Relaxed structures from a DFT study of gaseous tBuNH2; name: tert-butylamine

They can include metastable forms and fragments. An ion may have rearranged or come apart. Learned potentials proposed many of the starting structures.

The cation of the molecule with SMILES CC(C)(C)N (4 C, 11 H and 1 N atoms, charge +1, doublet), relaxed in ωB97X-D3(BJ):
16
pbc="F F F"
C 0.586 -1.4 -0.237
C 0.015 0.016 -0.116
C -1.101 0.049 1.015
C 1.068 1.092 0.165
N -0.717 0.347 -1.29
H 1.057 -1.678 0.716
H -0.201 -2.14 -0.454
H 1.352 -1.442 -1.026
H -0.566 -0.204 1.944
H -1.882 -0.7 0.827
H -1.544 1.05 1.109
H 1.841 1.09 -0.617
H 0.618 2.095 0.228
H 1.551 0.877 1.128
H -0.876 1.318 -1.559
H -1.2 -0.37 -1.833

The neutral form of the molecule with SMILES [CH2]C(C)(C)N (4 C, 10 H and 1 N atoms, doublet), relaxed in ωB97X-D3(BJ):
15
pbc="F F F"
C 0.133 -0.846 1.268
C -0.03 -0.067 -0.006
C 1.334 0.299 -0.598
C -0.868 1.192 0.229
N -0.744 -0.887 -1.023
H 0.954 -1.564 1.374
H -0.689 -0.897 1.991
H 1.931 -0.608 -0.793
H 1.203 0.834 -1.551
H 1.904 0.935 0.097
H -1.861 0.929 0.631
H -0.376 1.86 0.953
H -1.014 1.733 -0.718
H -1.65 -1.168 -0.66
H -0.227 -1.745 -1.194

The cation of the molecule with SMILES [CH2]C(C)(C)N (4 C, 10 H and 1 N atoms, charge +1, singlet), relaxed in ωB97X-D3(BJ):
15
pbc="F F F"
C 0.578 -0.621 0.63
C -0.624 -0.284 -0.189
C 1.76 0.335 0.427
C -1.132 1.109 -0.265
N -1.234 -1.223 -0.838
H 0.872 -1.666 0.444
H 0.235 -0.57 1.681
H 2.092 0.348 -0.622
H 1.515 1.362 0.735
H 2.604 -0.003 1.043
H -1.171 1.547 0.744
H -0.408 1.707 -0.844
H -2.119 1.177 -0.744
H -2.072 -1.038 -1.38
H -0.897 -2.18 -0.822

The anion of the molecule with SMILES [CH2]C(C)(C)N (4 C, 10 H and 1 N atoms, charge -1, singlet), relaxed in ωB97X-D3(BJ):
15
pbc="F F F"
C 0.222 -0.757 1.374
C -0.005 -0.06 0.05
C 1.331 0.327 -0.605
C -0.856 1.207 0.234
N -0.742 -0.869 -1.023
H 0.823 -1.683 1.218
H -0.755 -1.048 1.823
H 1.957 -0.573 -0.744
H 1.176 0.797 -1.593
H 1.885 1.015 0.051
H -1.821 0.948 0.706
H -0.34 1.911 0.905
H -1.064 1.699 -0.734
H -1.599 -1.178 -0.565
H -0.212 -1.736 -1.098
